Relaxed structures from a DFT study of Co on Cu's site at the 1/2⟨110⟩ edge dislocation in Cu (Fm-3m)

They can include metastable forms and reference structures, such as a clean host or a free molecule. Learned potentials proposed many of the starting structures, and made any amorphous part.

The defect in the dipole's cell (CoCu743, net moment 1.1 μB), relaxed in PBEsol with the first 502 atoms held:
744
Lattice="39.2928 0 0 0.0652 24.6673 2.1821 0 0 8.7284" pbc="T T T"
Cu 12.999 1.242 0.629
Cu 15.63 1.194 0.639
Cu 18.799 7.198 0.646
Cu 26.096 0.787 0.714
Cu 28.706 0.751 0.716
Cu 31.32 0.75 0.717
Cu 33.928 0.782 0.716
Cu 23.487 0.863 0.704
Cu 36.534 0.855 0.705
Cu 20.872 0.974 0.684
Cu 39.145 0.963 0.687
Cu 18.251 1.096 0.66
Cu 4.413 7.314 0.707
Cu 16.393 7.328 0.745
Cu 6.801 7.376 0.841
Cu 14.007 7.36 0.882
Cu 9.194 7.347 0.952
Cu 11.606 7.337 0.968
Cu 11.69 3.262 1.247
Cu 1.09 3.043 1.344
Cu 19.637 3.057 1.338
Cu 3.714 3.163 1.313
Cu 6.355 3.248 1.277
Cu 14.358 3.248 1.267
Cu 17.007 3.177 1.303
Cu 9.016 3.266 1.251
Cu 25.071 9.005 1.345
Cu 27.552 8.967 1.328
Cu 30.038 8.955 1.322
Cu 32.524 8.962 1.328
Cu 35.009 8.998 1.342
Cu 27.433 2.8 1.384
Cu 30.016 2.782 1.385
Cu 32.599 2.797 1.386
Cu 35.184 2.846 1.381
Cu 22.25 2.94 1.364
Cu 24.846 2.852 1.379
Cu 37.776 2.931 1.367
Cu 22.6 9.085 1.366
Cu 37.483 9.075 1.36
Cu 0.648 9.191 1.385
Cu 20.147 9.207 1.397
Cu 17.708 9.346 1.448
Cu 25.18 15.216 1.362
Cu 34.923 15.206 1.37
Cu 22.742 15.31 1.433
Cu 15.269 9.433 1.52
Cu 20.303 15.45 1.482
Cu 17.848 15.568 1.511
Cu 12.832 9.444 1.587
Cu 10.356 5.27 1.825
Cu 13.034 5.269 1.841
Cu 4.961 5.233 1.935
Cu 15.742 5.24 1.909
Cu 7.671 5.276 1.856
Cu 28.846 17.306 1.912
Cu 31.258 17.299 1.918
Cu 21.044 5.02 2.031
Cu 38.989 5.01 2.039
Cu 2.3 5.124 2.001
Cu 18.425 5.138 1.986
Cu 26.448 17.282 2.005
Cu 33.654 17.268 2.021
Cu 28.745 4.833 2.072
Cu 31.298 4.831 2.073
Cu 23.625 4.925 2.056
Cu 26.189 4.862 2.068
Cu 33.853 4.858 2.071
Cu 36.414 4.918 2.061
Cu 28.811 11.034 2.053
Cu 31.277 11.031 2.054
Cu 33.744 11.046 2.075
Cu 23.883 11.112 2.106
Cu 26.346 11.054 2.075
Cu 36.209 11.102 2.103
Cu 21.429 11.22 2.137
Cu 24.061 17.325 2.143
Cu 18.982 11.357 2.171
Cu 16.533 11.468 2.212
Cu 21.652 17.459 2.234
Cu 27.432 23.404 2.246
Cu 30.076 23.39 2.249
Cu 32.718 23.4 2.246
Cu 24.803 23.457 2.235
Cu 35.344 23.451 2.234
Cu 22.181 23.559 2.213
Cu 19.561 23.681 2.189
Cu 16.947 23.789 2.17
Cu 19.193 17.585 2.266
Cu 14.316 1.224 2.814
Cu 16.941 1.15 2.831
Cu 24.998 6.94 2.784
Cu 27.512 6.899 2.781
Cu 30.03 6.886 2.78
Cu 32.547 6.896 2.782
Cu 35.064 6.934 2.784
Cu 22.495 7.017 2.787
Cu 37.572 7.008 2.784
Cu 0.765 7.115 2.794
Cu 20.02 7.13 2.805
Cu 3.209 7.248 2.841
Cu 25.143 13.148 2.826
Cu 27.597 13.119 2.782
Cu 30.048 13.114 2.764
Cu 32.5 13.112 2.784
Cu 34.956 13.138 2.828
Cu 30.013 0.746 2.898
Cu 24.791 0.82 2.893
Cu 27.4 0.765 2.898
Cu 32.625 0.761 2.899
Cu 35.231 0.814 2.894
Cu 22.18 0.915 2.877
Cu 37.838 0.906 2.879
Cu 19.562 1.036 2.854
Cu 17.591 7.269 2.869
Cu 22.69 13.235 2.871
Cu 20.244 13.369 2.907
Cu 17.794 13.494 2.938
Cu 5.608 7.36 2.953
Cu 15.2 7.36 2.996
Cu 20.692 19.578 3.042
Cu 18.099 19.684 3.009
Cu 12.81 7.347 3.118
Cu 7.995 7.365 3.088
Cu 23.334 19.458 3.099
Cu 10.399 7.336 3.155
Cu 26.039 19.384 3.182
Cu 28.735 19.375 3.229
Cu 31.409 19.37 3.226
Cu 34.108 19.375 3.173
Cu 7.683 3.263 3.444
Cu 10.353 3.264 3.428
Cu 13.026 3.259 3.437
Cu 20.946 2.996 3.534
Cu 39.077 2.984 3.539
Cu 2.4 3.104 3.512
Cu 18.324 3.12 3.504
Cu 5.032 3.214 3.477
Cu 15.685 3.222 3.467
Cu 23.833 9.04 3.537
Cu 26.311 8.982 3.518
Cu 28.795 8.958 3.506
Cu 31.281 8.956 3.506
Cu 33.767 8.975 3.517
Cu 36.248 9.031 3.533
Cu 26.4 15.2 3.506
Cu 28.835 15.202 3.456
Cu 31.267 15.197 3.458
Cu 33.703 15.189 3.514
Cu 26.14 2.821 3.565
Cu 28.725 2.787 3.567
Cu 31.308 2.786 3.568
Cu 33.891 2.817 3.567
Cu 23.549 2.892 3.555
Cu 36.479 2.884 3.558
Cu 21.371 9.142 3.562
Cu 38.715 9.129 3.553
Cu 18.926 9.278 3.602
Cu 36.143 15.245 3.589
Cu 23.96 15.253 3.582
Cu 21.523 15.38 3.643
Cu 14.05 9.445 3.74
Cu 16.489 9.4 3.664
Cu 19.077 15.513 3.68
Cu 16.613 15.611 3.704
Cu 22.108 21.536 3.732
Cu 19.487 21.659 3.703
Cu 16.885 21.76 3.683
Cu 24.745 21.429 3.769
Cu 27.402 21.386 3.801
Cu 30.075 21.38 3.811
Cu 32.746 21.379 3.798
Cu 35.399 21.422 3.766
Cu 9.018 5.274 4.016
Cu 11.693 5.269 4.009
Cu 17.093 5.196 4.133
Cu 6.315 5.265 4.074
Cu 14.385 5.262 4.051
Cu 27.644 17.294 4.13
Cu 30.053 17.308 4.084
Cu 32.459 17.282 4.141
Cu 24.909 4.889 4.246
Cu 35.132 4.884 4.25
Cu 22.338 4.968 4.228
Cu 37.699 4.961 4.234
Cu 0.993 5.065 4.204
Cu 19.741 5.077 4.194
Cu 3.622 5.183 4.154
Cu 27.579 11.041 4.244
Cu 30.044 11.031 4.232
Cu 32.511 11.035 4.245
Cu 27.468 4.844 4.253
Cu 30.021 4.828 4.255
Cu 32.575 4.841 4.255
Cu 25.114 11.077 4.273
Cu 34.978 11.068 4.271
Cu 37.438 11.149 4.3
Cu 22.654 11.16 4.304
Cu 20.205 11.288 4.336
Cu 25.255 17.287 4.257
Cu 34.846 17.277 4.274
Cu 15.642 23.831 4.346
Cu 17.758 11.419 4.373
Cu 15.305 11.501 4.418
Cu 22.862 17.388 4.38
Cu 20.428 17.526 4.438
Cu 26.115 23.425 4.424
Cu 28.753 23.394 4.43
Cu 31.399 23.391 4.43
Cu 34.033 23.419 4.424
Cu 23.492 23.503 4.407
Cu 36.653 23.495 4.406
Cu 20.87 23.62 4.383
Cu 18.253 23.739 4.361
Cu 17.949 17.636 4.453
Cu 20.872 0.974 5.048
Cu 18.251 1.096 5.024
Cu 12.999 1.242 4.993
Cu 15.63 1.194 5.003
Cu 26.254 6.915 4.964
Cu 28.771 6.889 4.962
Cu 31.288 6.888 4.963
Cu 33.806 6.911 4.966
Cu 23.744 6.974 4.967
Cu 36.32 6.966 4.966
Cu 21.253 7.069 4.975
Cu 38.819 7.058 4.969
Cu 1.993 7.179 4.992
Cu 18.799 7.198 5.011
Cu 26.37 13.128 4.984
Cu 28.823 13.116 4.951
Cu 31.274 13.112 4.952
Cu 33.728 13.119 4.987
Cu 23.916 13.183 5.031
Cu 36.183 13.174 5.033
Cu 26.096 0.787 5.079
Cu 28.706 0.751 5.08
Cu 31.32 0.75 5.081
Cu 33.928 0.782 5.08
Cu 23.487 0.863 5.068
Cu 36.534 0.855 5.07
Cu 39.145 0.963 5.051
Cu 4.413 7.314 5.071
Cu 16.393 7.328 5.109
Cu 21.467 13.3 5.072
Cu 19.02 13.436 5.105
Cu 16.565 13.54 5.136
Cu 6.801 7.376 5.206
Cu 14.007 7.36 5.246
Cu 22.005 19.517 5.248
Cu 19.391 19.634 5.205
Cu 16.812 19.727 5.182
Cu 9.194 7.347 5.316
Cu 11.606 7.337 5.332
Cu 24.681 19.411 5.322
Cu 35.464 19.403 5.313
Cu 27.392 19.376 5.395
Cu 30.071 19.374 5.415
Cu 32.754 19.367 5.389
Cu 6.355 3.248 5.641
Cu 14.358 3.248 5.632
Cu 9.016 3.266 5.615
Cu 11.69 3.262 5.612
Cu 30.051 15.202 5.632
Cu 27.433 2.8 5.749
Cu 35.184 2.846 5.746
Cu 22.25 2.94 5.728
Cu 24.846 2.852 5.743
Cu 37.776 2.931 5.731
Cu 1.09 3.043 5.708
Cu 19.637 3.057 5.702
Cu 3.714 3.163 5.677
Cu 17.007 3.177 5.668
Cu 25.071 9.005 5.709
Cu 27.552 8.967 5.693
Cu 30.038 8.955 5.686
Cu 32.524 8.962 5.692
Cu 35.009 8.998 5.707
Cu 22.6 9.085 5.73
Cu 37.483 9.075 5.724
Cu 25.18 15.216 5.727
Cu 27.619 15.199 5.657
Cu 32.484 15.189 5.662
Cu 34.923 15.206 5.734
Cu 30.016 2.782 5.75
Cu 32.599 2.797 5.75
Cu 0.648 9.191 5.75
Cu 20.147 9.207 5.761
Cu 17.708 9.346 5.812
Cu 22.742 15.31 5.798
Cu 20.303 15.45 5.846
Cu 15.269 9.433 5.884
Cu 17.848 15.568 5.875
Cu 23.424 21.477 5.933
Cu 20.795 21.598 5.898
Cu 18.184 21.713 5.874
Cu 12.832 9.444 5.951
Cu 26.071 21.399 5.969
Cu 28.737 21.382 5.991
Cu 31.411 21.378 5.99
Cu 34.075 21.391 5.966
Cu 7.671 5.276 6.22
Cu 10.356 5.27 6.189
Cu 13.034 5.268 6.205
Cu 18.425 5.138 6.35
Cu 4.961 5.233 6.299
Cu 15.742 5.24 6.273
Cu 28.846 17.306 6.276
Cu 31.258 17.299 6.282
Cu 28.745 4.833 6.436
Cu 31.298 4.831 6.437
Cu 23.625 4.925 6.421
Cu 26.189 4.862 6.432
Cu 33.853 4.858 6.435
Cu 36.414 4.918 6.425
Cu 21.044 5.02 6.395
Cu 38.989 5.01 6.403
Cu 2.3 5.124 6.365
Cu 28.811 11.034 6.417
Cu 31.277 11.031 6.418
Cu 33.744 11.046 6.439
Cu 26.346 11.054 6.439
Cu 26.448 17.282 6.369
Cu 33.654 17.268 6.385
Cu 23.883 11.112 6.471
Cu 36.209 11.102 6.468
Cu 21.429 11.22 6.501
Cu 18.982 11.357 6.535
Cu 24.061 17.325 6.507
Cu 16.947 23.789 6.534
Cu 16.533 11.468 6.577
Cu 21.652 17.459 6.599
Cu 19.193 17.585 6.631
Cu 27.432 23.404 6.61
Cu 30.076 23.39 6.613
Cu 32.718 23.4 6.61
Cu 24.803 23.457 6.599
Cu 35.344 23.451 6.598
Cu 22.181 23.559 6.577
Cu 19.561 23.681 6.553
Cu 24.998 6.94 7.148
Cu 27.512 6.899 7.145
Cu 30.03 6.886 7.144
Cu 32.547 6.896 7.146
Cu 35.064 6.934 7.148
Cu 37.572 7.008 7.148
Cu 27.597 13.119 7.146
Cu 30.049 13.114 7.128
Cu 32.5 13.112 7.148
Cu 22.18 0.915 7.241
Cu 37.838 0.906 7.243
Cu 19.562 1.036 7.218
Cu 14.316 1.224 7.178
Cu 16.941 1.15 7.195
Cu 22.495 7.017 7.151
Cu 0.765 7.115 7.157
Cu 20.02 7.13 7.168
Cu 3.209 7.248 7.204
Cu 17.591 7.269 7.233
Cu 25.143 13.148 7.19
Cu 34.956 13.138 7.192
Cu 22.69 13.235 7.235
Cu 30.013 0.746 7.262
Cu 24.791 0.82 7.256
Cu 27.4 0.765 7.262
Cu 32.625 0.761 7.263
Cu 35.231 0.814 7.258
Cu 5.608 7.36 7.316
Cu 20.244 13.369 7.271
Cu 17.794 13.494 7.303
Cu 15.2 7.36 7.36
Cu 20.692 19.578 7.406
Cu 18.099 19.684 7.374
Cu 10.399 7.336 7.519
Cu 12.809 7.347 7.482
Cu 7.995 7.365 7.452
Cu 26.039 19.384 7.546
Cu 34.108 19.375 7.537
Cu 23.334 19.458 7.463
Cu 28.735 19.375 7.593
Cu 31.409 19.37 7.59
Cu 5.032 3.214 7.841
Cu 15.685 3.222 7.83
Cu 7.683 3.263 7.808
Cu 10.353 3.264 7.792
Cu 13.026 3.259 7.801
Cu 28.835 15.202 7.82
Cu 31.267 15.197 7.823
Cu 26.14 2.821 7.929
Cu 28.725 2.787 7.931
Cu 31.308 2.786 7.932
Cu 33.891 2.817 7.931
Cu 23.549 2.892 7.919
Cu 36.479 2.884 7.921
Cu 20.946 2.996 7.898
Cu 39.077 2.984 7.902
Cu 2.4 3.104 7.875
Cu 18.324 3.12 7.868
Cu 23.833 9.04 7.901
Cu 26.311 8.982 7.882
Cu 28.795 8.958 7.869
Cu 31.281 8.956 7.869
Cu 33.767 8.975 7.881
Cu 36.248 9.031 7.896
Cu 21.371 9.142 7.926
Cu 38.715 9.129 7.917
Cu 26.4 15.2 7.871
Cu 33.703 15.189 7.878
Cu 23.96 15.253 7.947
Cu 18.926 9.278 7.965
Cu 16.489 9.4 8.028
Cu 36.143 15.245 7.954
Cu 21.523 15.379 8.007
Cu 19.077 15.513 8.045
Cu 16.885 21.76 8.048
Cu 14.05 9.445 8.104
Cu 16.613 15.611 8.069
Cu 24.745 21.429 8.134
Cu 35.399 21.422 8.13
Cu 22.108 21.536 8.097
Cu 19.487 21.659 8.067
Cu 27.402 21.386 8.165
Cu 30.075 21.38 8.176
Cu 32.746 21.379 8.162
Cu 6.315 5.265 8.438
Cu 9.018 5.274 8.38
Cu 11.693 5.269 8.373
Cu 14.385 5.262 8.414
Cu 30.053 17.308 8.448
Cu 3.622 5.183 8.518
Cu 17.093 5.196 8.497
Cu 27.644 17.294 8.494
Cu 32.459 17.282 8.506
Cu 27.468 4.844 8.616
Cu 30.021 4.828 8.618
Cu 32.575 4.841 8.619
Cu 24.909 4.889 8.609
Cu 35.132 4.884 8.613
Cu 22.338 4.968 8.592
Cu 37.699 4.961 8.597
Cu 0.993 5.065 8.568
Cu 19.741 5.077 8.558
Cu 27.579 11.041 8.608
Cu 30.044 11.031 8.596
Cu 32.511 11.035 8.608
Cu 25.114 11.077 8.637
Cu 34.978 11.068 8.635
Cu 25.255 17.287 8.622
Cu 34.846 17.277 8.638
Cu 37.438 11.149 8.663
Cu 22.654 11.16 8.668
Cu 20.205 11.288 8.699
Cu 17.758 11.419 8.737
Cu 22.862 17.388 8.744
Cu 20.87 23.62 8.748
Cu 18.253 23.739 8.725
Cu 15.642 23.831 8.711
Cu 15.305 11.501 8.782
Cu 20.428 17.526 8.803
Cu 17.949 17.636 8.818
Cu 26.115 23.425 8.789
Cu 28.753 23.394 8.795
Cu 31.399 23.391 8.795
Cu 34.033 23.419 8.789
Cu 23.492 23.503 8.771
Cu 36.653 23.495 8.771
Cu 26.254 6.915 9.328
Cu 28.771 6.889 9.326
Cu 31.288 6.888 9.327
Cu 33.806 6.911 9.329
Cu 23.744 6.974 9.331
Cu 36.32 6.966 9.33
Cu 21.253 7.069 9.338
Cu 38.819 7.058 9.332
Cu 26.37 13.128 9.349
Cu 28.823 13.116 9.315
Cu 31.274 13.112 9.317
Cu 1.993 7.179 9.356
Cu 33.728 13.119 9.352
Cu 23.916 13.183 9.396
Cu 36.183 13.174 9.398
Cu 21.467 13.3 9.436
Cu 19.02 13.436 9.47
Cu 16.565 13.54 9.501
Cu 16.812 19.727 9.546
Cu 22.005 19.517 9.613
Cu 19.391 19.634 9.57
Cu 24.681 19.411 9.687
Cu 35.464 19.403 9.677
Cu 27.392 19.376 9.76
Cu 30.071 19.374 9.78
Cu 32.754 19.367 9.753
Cu 27.619 15.199 10.022
Cu 30.051 15.202 9.997
Cu 32.484 15.189 10.027
Cu 18.184 21.713 10.239
Cu 26.071 21.399 10.334
Cu 34.075 21.391 10.331
Cu 23.424 21.477 10.297
Cu 20.795 21.598 10.263
Cu 28.737 21.382 10.356
Cu 31.411 21.378 10.355
Cu 5.089 1.185 0.644
Cu 7.713 1.241 0.631
Cu 10.354 1.254 0.627
Cu 2.47 1.083 0.665
Cu 3.089 9.328 1.43
Cu 37.361 15.303 1.44
Cu 5.527 9.432 1.497
Cu 0.509 15.44 1.487
Cu 2.965 15.56 1.514
Cu 5.438 15.643 1.528
Cu 15.375 15.644 1.532
Cu 7.92 15.682 1.543
Cu 12.892 15.68 1.548
Cu 10.399 9.442 1.607
Cu 7.966 9.456 1.571
Cu 10.406 15.69 1.553
Cu 38.664 11.208 2.132
Cu 1.818 11.342 2.164
Cu 4.266 11.462 2.202
Cu 6.72 11.523 2.247
Cu 36.042 17.319 2.158
Cu 38.457 17.452 2.243
Cu 37.963 23.55 2.213
Cu 1.289 23.669 2.191
Cu 3.901 23.778 2.173
Cu 6.506 23.856 2.162
Cu 9.113 23.892 2.16
Cu 11.726 23.893 2.16
Cu 14.338 23.862 2.161
Cu 9.174 11.534 2.284
Cu 11.625 11.529 2.29
Cu 14.078 11.518 2.259
Cu 1.629 17.576 2.27
Cu 4.127 17.67 2.273
Cu 6.636 17.729 2.274
Cu 14.187 17.732 2.275
Cu 16.698 17.678 2.273
Cu 9.15 17.755 2.276
Cu 11.669 17.756 2.277
Cu 3.78 1.137 2.836
Cu 6.399 1.219 2.818
Cu 9.031 1.25 2.81
Cu 11.678 1.251 2.809
Cu 1.16 1.023 2.858
Cu 37.408 13.226 2.872
Cu 0.561 13.358 2.907
Cu 3.011 13.485 2.937
Cu 5.47 13.573 2.964
Cu 7.936 13.609 2.991
Cu 10.402 13.614 3.007
Cu 12.868 13.605 2.997
Cu 15.334 13.572 2.97
Cu 0.149 19.568 3.039
Cu 2.74 19.674 3.009
Cu 5.307 19.752 2.995
Cu 7.863 19.798 2.988
Cu 10.416 19.815 2.985
Cu 12.97 19.803 2.986
Cu 15.529 19.761 2.993
Cu 36.807 19.451 3.092
Cu 1.87 9.259 3.587
Cu 4.308 9.39 3.643
Cu 38.58 15.372 3.649
Cu 6.747 9.453 3.718
Cu 1.735 15.504 3.685
Cu 4.201 15.607 3.705
Cu 6.678 15.665 3.718
Cu 9.162 15.689 3.733
Cu 11.649 15.688 3.735
Cu 14.134 15.666 3.723
Cu 38.033 21.528 3.731
Cu 1.357 21.648 3.704
Cu 3.957 21.75 3.685
Cu 6.545 21.819 3.676
Cu 14.295 21.827 3.674
Cu 9.128 21.856 3.673
Cu 11.71 21.858 3.673
Cu 9.183 9.449 3.777
Cu 11.615 9.441 3.786
Cu 0.595 11.274 4.329
Cu 5.204 23.821 4.348
Cu 7.809 23.878 4.342
Cu 10.42 23.898 4.342
Cu 13.033 23.882 4.342
Cu 3.041 11.406 4.364
Cu 5.493 11.502 4.406
Cu 37.244 17.383 4.391
Cu 0.391 17.517 4.444
Cu 39.272 23.609 4.384
Cu 2.595 23.727 4.364
Cu 7.948 11.533 4.45
Cu 10.4 11.53 4.475
Cu 12.851 11.526 4.461
Cu 2.875 17.627 4.457
Cu 5.385 17.704 4.465
Cu 7.888 17.745 4.467
Cu 12.928 17.747 4.458
Cu 15.444 17.71 4.456
Cu 10.409 17.759 4.461
Cu 2.471 1.082 5.029
Cu 5.089 1.184 5.008
Cu 7.713 1.24 4.995
Cu 10.353 1.253 4.991
Cu 38.632 13.29 5.072
Cu 1.785 13.424 5.105
Cu 4.24 13.537 5.133
Cu 6.703 13.598 5.161
Cu 9.168 13.616 5.184
Cu 11.635 13.611 5.187
Cu 14.101 13.594 5.167
Cu 38.134 19.508 5.244
Cu 1.449 19.623 5.205
Cu 4.024 19.718 5.18
Cu 6.587 19.77 5.178
Cu 9.141 19.812 5.167
Cu 11.692 19.812 5.168
Cu 14.247 19.786 5.171
Cu 3.089 9.328 5.795
Cu 37.362 15.304 5.804
Cu 5.527 9.433 5.861
Cu 7.966 9.456 5.935
Cu 0.51 15.441 5.851
Cu 2.967 15.561 5.879
Cu 15.375 15.644 5.897
Cu 5.443 15.652 5.897
Cu 7.915 15.691 5.912
Cu 10.404 15.691 5.918
Cu 12.891 15.68 5.912
Cu 36.718 21.47 5.93
Cu 39.344 21.589 5.898
Cu 2.659 21.703 5.876
Cu 5.253 21.787 5.86
Cu 7.836 21.84 5.855
Cu 13.003 21.847 5.855
Cu 15.589 21.799 5.86
Cu 10.419 21.861 5.855
Cu 10.399 9.442 5.971
Cu 38.664 11.208 6.496
Cu 1.818 11.342 6.528
Cu 36.041 17.319 6.522
Cu 3.901 23.777 6.537
Cu 6.506 23.855 6.526
Cu 9.113 23.891 6.524
Cu 11.727 23.894 6.524
Cu 14.338 23.862 6.525
Cu 4.266 11.462 6.566
Cu 6.72 11.524 6.611
Cu 9.174 11.534 6.649
Cu 14.078 11.518 6.624
Cu 38.457 17.452 6.607
Cu 1.629 17.576 6.635
Cu 4.136 17.67 6.637
Co 6.636 17.728 6.637
Cu 14.187 17.732 6.64
Cu 16.699 17.677 6.637
Cu 9.141 17.755 6.641
Cu 11.668 17.756 6.642
Cu 37.963 23.55 6.577
Cu 1.288 23.669 6.556
Cu 11.625 11.529 6.654
Cu 1.16 1.023 7.222
Cu 3.78 1.137 7.2
Cu 6.399 1.219 7.181
Cu 9.031 1.25 7.174
Cu 11.678 1.251 7.174
Cu 37.408 13.226 7.236
Cu 0.561 13.357 7.272
Cu 3.011 13.485 7.301
Cu 5.47 13.574 7.328
Cu 15.334 13.572 7.334
Cu 7.857 19.789 7.347
Cu 10.414 19.814 7.349
Cu 7.936 13.611 7.355
Cu 10.402 13.614 7.37
Cu 12.869 13.604 7.362
Cu 0.15 19.567 7.404
Cu 2.741 19.673 7.372
Cu 5.314 19.743 7.353
Cu 12.969 19.803 7.351
Cu 15.529 19.76 7.357
Cu 36.807 19.451 7.455
Cu 1.87 9.259 7.951
Cu 4.307 9.389 8.007
Cu 38.581 15.372 8.013
Cu 1.735 15.504 8.048
Cu 3.959 21.748 8.048
Cu 6.545 21.818 8.039
Cu 14.295 21.827 8.038
Cu 9.126 21.853 8.036
Cu 11.71 21.858 8.037
Cu 9.183 9.449 8.142
Cu 11.616 9.441 8.15
Cu 6.747 9.453 8.082
Cu 4.199 15.605 8.07
Cu 6.678 15.676 8.077
Cu 9.164 15.688 8.097
Cu 11.649 15.687 8.098
Cu 14.134 15.666 8.087
Cu 38.033 21.527 8.095
Cu 1.358 21.648 8.068
Cu 0.596 11.274 8.694
Cu 3.041 11.406 8.728
Cu 39.273 23.609 8.748
Cu 2.596 23.727 8.727
Cu 5.204 23.821 8.712
Cu 7.809 23.877 8.706
Cu 10.42 23.897 8.706
Cu 13.033 23.882 8.706
Cu 5.492 11.501 8.77
Cu 7.948 11.533 8.815
Cu 10.4 11.53 8.838
Cu 12.851 11.526 8.825
Cu 37.244 17.383 8.755
Cu 0.391 17.517 8.809
Cu 2.875 17.626 8.818
Cu 5.386 17.705 8.809
Cu 7.888 17.747 8.811
Cu 12.928 17.747 8.823
Cu 15.444 17.709 8.82
Cu 10.409 17.758 8.822
Cu 38.631 13.289 9.436
Cu 1.785 13.424 9.469
Cu 4.239 13.534 9.496
Cu 6.703 13.598 9.523
Cu 9.169 13.613 9.547
Cu 14.101 13.593 9.531
Cu 4.027 19.717 9.545
Cu 6.586 19.781 9.536
Cu 9.138 19.81 9.531
Cu 11.692 19.812 9.532
Cu 14.248 19.786 9.535
Cu 11.635 13.611 9.551
Cu 38.132 19.508 9.608
Cu 1.45 19.623 9.568
Cu 2.66 21.702 10.239
Cu 5.252 21.79 10.226
Cu 7.836 21.842 10.22
Cu 13.002 21.847 10.219
Cu 15.589 21.799 10.224
Cu 10.419 21.86 10.218
Cu 36.718 21.47 10.294
Cu 39.344 21.589 10.262
